Relaxed structures from a DFT study of CF4 adsorbed on bare W(110)

They can include metastable forms and reference structures, such as a clean host or a free molecule. Learned potentials proposed many of the starting structures, and made any amorphous part.

A slab (CF4W64), relaxed in r2SCAN+rVV10 with the first 32 atoms held:
69
Lattice="10.9511 0 0 -3.6504 10.3248 0 0 0 24" pbc="T T F"
W 0.913 1.291 5
W 3.65 1.291 5
W 6.388 1.291 5
W 9.126 1.291 5
W 0 3.872 5
W 2.738 3.872 5
W 5.476 3.872 5
W 8.213 3.872 5
W -0.913 6.453 5
W 1.825 6.453 5
W 4.563 6.453 5
W 7.301 6.453 5
W -1.825 9.034 5
W 0.913 9.034 5
W 3.65 9.034 5
W 6.388 9.034 5
W 0 0 7.235
W 2.738 0 7.235
W 5.476 0 7.235
W 8.213 0 7.235
W -0.913 2.581 7.235
W 1.825 2.581 7.235
W 4.563 2.581 7.235
W 7.301 2.581 7.235
W -1.825 5.162 7.235
W 0.913 5.162 7.235
W 3.65 5.162 7.235
W 6.388 5.162 7.235
W -2.738 7.744 7.235
W 0 7.744 7.235
W 2.738 7.744 7.235
W 5.476 7.744 7.235
W 0.912 1.291 9.479
W 3.65 1.291 9.478
W 6.388 1.291 9.478
W 9.126 1.29 9.479
W 0 3.872 9.479
W 2.738 3.872 9.479
W 5.476 3.871 9.477
W 8.214 3.872 9.478
W -0.913 6.453 9.478
W 1.825 6.454 9.478
W 4.563 6.453 9.478
W 7.301 6.453 9.477
W -1.825 9.034 9.478
W 0.912 9.035 9.477
W 3.65 9.034 9.478
W 6.388 9.034 9.479
W 0.001 0.001 11.642
W 2.738 0 11.642
W 5.475 0.001 11.64
W 8.214 0.002 11.64
W -0.912 2.581 11.642
W 1.825 2.581 11.642
W 4.563 2.58 11.641
W 7.301 2.582 11.642
W -1.825 5.162 11.641
W 0.911 5.162 11.64
W 3.651 5.161 11.64
W 6.389 5.161 11.638
W -2.737 7.744 11.64
W -0.001 7.743 11.64
W 2.736 7.745 11.64
W 5.477 7.744 11.64
F 2.965 7.607 15.026
F 3.899 5.657 15.138
F 5.123 7.443 15.104
C 3.982 6.92 15.53
F 3.937 6.976 16.85

A slab (CF4W64), relaxed in r2SCAN+rVV10 with the first 32 atoms held:
69
Lattice="10.9511 0 0 -3.6504 10.3248 0 0 0 24" pbc="T T F"
W 0.913 1.291 5
W 3.65 1.291 5
W 6.388 1.291 5
W 9.126 1.291 5
W 0 3.872 5
W 2.738 3.872 5
W 5.476 3.872 5
W 8.213 3.872 5
W -0.913 6.453 5
W 1.825 6.453 5
W 4.563 6.453 5
W 7.301 6.453 5
W -1.825 9.034 5
W 0.913 9.034 5
W 3.65 9.034 5
W 6.388 9.034 5
W 0 0 7.235
W 2.738 0 7.235
W 5.476 0 7.235
W 8.213 0 7.235
W -0.913 2.581 7.235
W 1.825 2.581 7.235
W 4.563 2.581 7.235
W 7.301 2.581 7.235
W -1.825 5.162 7.235
W 0.913 5.162 7.235
W 3.65 5.162 7.235
W 6.388 5.162 7.235
W -2.738 7.744 7.235
W 0 7.744 7.235
W 2.738 7.744 7.235
W 5.476 7.744 7.235
W 0.913 1.291 9.478
W 3.651 1.29 9.477
W 6.388 1.29 9.478
W 9.126 1.291 9.479
W 0 3.872 9.478
W 2.738 3.871 9.478
W 5.476 3.872 9.478
W 8.213 3.872 9.478
W -0.913 6.453 9.477
W 1.825 6.452 9.479
W 4.563 6.453 9.479
W 7.3 6.453 9.478
W -1.825 9.034 9.478
W 0.913 9.034 9.478
W 3.65 9.034 9.479
W 6.388 9.035 9.479
W 5.475 0 11.642
W 8.213 -0.001 11.642
W 1.827 2.58 11.64
W 4.565 2.581 11.64
W 7.3 2.581 11.641
W 10.037 2.581 11.64
W -1.826 5.163 11.638
W 0.912 5.164 11.64
W 3.652 5.163 11.64
W 6.388 5.163 11.641
W -2.738 7.743 11.641
W 0 7.745 11.641
W 2.738 7.744 11.642
W 5.475 7.743 11.642
W -3.651 10.323 11.64
W -0.912 10.323 11.64
F 1.612 2.698 15.008
F -0.545 2.862 15.105
F 0.679 4.647 15.151
C 0.599 3.38 15.529
F 0.654 3.308 16.847

A slab (CF4W64), relaxed in r2SCAN+rVV10 with the first 32 atoms held:
69
Lattice="10.9511 0 0 -3.6504 10.3248 0 0 0 24" pbc="T T F"
W 0.913 1.291 5
W 3.65 1.291 5
W 6.388 1.291 5
W 9.126 1.291 5
W 0 3.872 5
W 2.738 3.872 5
W 5.476 3.872 5
W 8.213 3.872 5
W -0.913 6.453 5
W 1.825 6.453 5
W 4.563 6.453 5
W 7.301 6.453 5
W -1.825 9.034 5
W 0.913 9.034 5
W 3.65 9.034 5
W 6.388 9.034 5
W 0 0 7.235
W 2.738 0 7.235
W 5.476 0 7.235
W 8.213 0 7.235
W -0.913 2.581 7.235
W 1.825 2.581 7.235
W 4.563 2.581 7.235
W 7.301 2.581 7.235
W -1.825 5.162 7.235
W 0.913 5.162 7.235
W 3.65 5.162 7.235
W 6.388 5.162 7.235
W -2.738 7.744 7.235
W 0 7.744 7.235
W 2.738 7.744 7.235
W 5.476 7.744 7.235
W 0.913 1.291 9.479
W 3.651 1.29 9.478
W 6.388 1.29 9.478
W 9.126 1.29 9.479
W 0 3.872 9.479
W 2.738 3.872 9.478
W 5.476 3.871 9.477
W 8.214 3.872 9.478
W -0.913 6.453 9.477
W 1.825 6.453 9.478
W 4.563 6.452 9.478
W 7.301 6.453 9.478
W -1.826 9.034 9.478
W 0.912 9.034 9.478
W 3.65 9.034 9.479
W 6.388 9.034 9.479
W 0 0 11.642
W 2.738 -0.001 11.641
W 5.475 0.001 11.641
W 8.214 0 11.642
W -0.913 2.58 11.642
W 1.825 2.579 11.639
W 4.563 2.579 11.64
W 7.301 2.581 11.641
W 0.911 5.162 11.64
W 3.652 5.161 11.64
W 6.39 5.162 11.64
W 9.125 5.162 11.641
W -2.738 7.744 11.641
W -0.001 7.744 11.638
W 2.738 7.745 11.64
W 5.477 7.744 11.64
F 3.456 5.251 15.012
F 1.299 5.418 15.11
F 2.526 7.202 15.153
C 2.444 5.935 15.532
F 2.499 5.865 16.85

A slab (CF4W64), relaxed in rev-vdW-DF2 with the first 32 atoms held:
69
Lattice="10.9873 0 0 -3.6624 10.3589 0 0 0 24.0792" pbc="T T F"
W 0.916 1.295 5.016
W 3.662 1.295 5.016
W 6.409 1.295 5.016
W 9.156 1.295 5.016
W 0 3.885 5.016
W 2.747 3.885 5.016
W 5.494 3.885 5.016
W 8.24 3.885 5.016
W -0.916 6.474 5.016
W 1.831 6.474 5.016
W 4.578 6.474 5.016
W 7.325 6.474 5.016
W -1.831 9.064 5.016
W 0.916 9.064 5.016
W 3.662 9.064 5.016
W 6.409 9.064 5.016
W 0 0 7.259
W 2.747 0 7.259
W 5.494 0 7.259
W 8.24 0 7.259
W -0.916 2.59 7.259
W 1.831 2.59 7.259
W 4.578 2.59 7.259
W 7.325 2.59 7.259
W -1.831 5.179 7.259
W 0.916 5.179 7.259
W 3.662 5.179 7.259
W 6.409 5.179 7.259
W -2.747 7.77 7.259
W 0 7.77 7.259
W 2.747 7.77 7.259
W 5.494 7.77 7.259
W 0.916 1.295 9.505
W 3.663 1.295 9.505
W 6.409 1.295 9.505
W 9.156 1.294 9.506
W 0 3.885 9.505
W 2.747 3.885 9.505
W 5.494 3.884 9.505
W 8.241 3.884 9.505
W -0.915 6.474 9.505
W 1.831 6.474 9.505
W 4.578 6.474 9.505
W 7.325 6.474 9.505
W -1.831 9.064 9.505
W 0.915 9.064 9.505
W 3.662 9.064 9.505
W 6.409 9.064 9.505
W 0 0 11.674
W 2.747 0 11.673
W 5.494 0.001 11.673
W 8.241 0.001 11.673
W -0.915 2.59 11.674
W 1.831 2.589 11.674
W 4.578 2.589 11.673
W 7.325 2.59 11.673
W -1.831 5.179 11.673
W 0.915 5.179 11.673
W 3.663 5.178 11.672
W 6.41 5.179 11.671
W -2.746 7.769 11.673
W 0 7.769 11.672
W 2.746 7.769 11.671
W 5.495 7.769 11.672
F 2.963 7.631 15.296
F 3.894 5.659 15.387
F 5.138 7.453 15.371
C 3.985 6.928 15.796
F 3.942 6.97 17.129

A slab (CF4W64), relaxed in vdW-DF2 with the first 32 atoms held:
69
Lattice="11.2424 0 0 -3.7475 10.5994 0 0 0 24.6384" pbc="T T F"
W 0.937 1.325 5.133
W 3.747 1.325 5.133
W 6.558 1.325 5.133
W 9.369 1.325 5.133
W 0 3.975 5.133
W 2.811 3.975 5.133
W 5.622 3.975 5.133
W 8.431 3.975 5.133
W -0.937 6.625 5.133
W 1.873 6.625 5.133
W 4.684 6.625 5.133
W 7.495 6.625 5.133
W -1.874 9.274 5.133
W 0.937 9.274 5.133
W 3.747 9.274 5.133
W 6.558 9.274 5.133
W 0 0 7.427
W 2.811 0 7.427
W 5.622 0 7.427
W 8.431 0 7.427
W -0.937 2.65 7.427
W 1.873 2.65 7.427
W 4.684 2.65 7.427
W 7.495 2.65 7.427
W -1.874 5.299 7.427
W 0.937 5.299 7.427
W 3.747 5.299 7.427
W 6.558 5.299 7.427
W -2.811 7.95 7.427
W 0 7.95 7.427
W 2.811 7.95 7.427
W 5.622 7.95 7.427
W 0.937 1.325 9.73
W 3.747 1.325 9.73
W 6.558 1.325 9.73
W 9.368 1.325 9.73
W 0 3.975 9.73
W 2.811 3.975 9.73
W 5.622 3.974 9.729
W 8.432 3.975 9.73
W -0.937 6.625 9.729
W 1.874 6.625 9.729
W 4.685 6.625 9.729
W 7.495 6.624 9.729
W -1.874 9.275 9.73
W 0.936 9.275 9.729
W 3.747 9.275 9.729
W 6.558 9.274 9.73
W 0 0 11.95
W 2.811 0 11.949
W 5.621 0.001 11.949
W 8.432 0.001 11.949
W -0.937 2.65 11.95
W 1.874 2.65 11.95
W 4.684 2.649 11.949
W 7.495 2.65 11.95
W -1.874 5.3 11.949
W 0.936 5.299 11.949
W 3.747 5.299 11.948
W 6.558 5.299 11.948
W -2.81 7.949 11.949
W -0.001 7.949 11.949
W 5.622 7.95 11.948
W 2.81 7.95 11.946
F 3.895 5.785 15.727
F 2.963 7.785 15.651
F 5.159 7.594 15.753
C 3.986 7.062 16.161
F 3.925 7.086 17.508
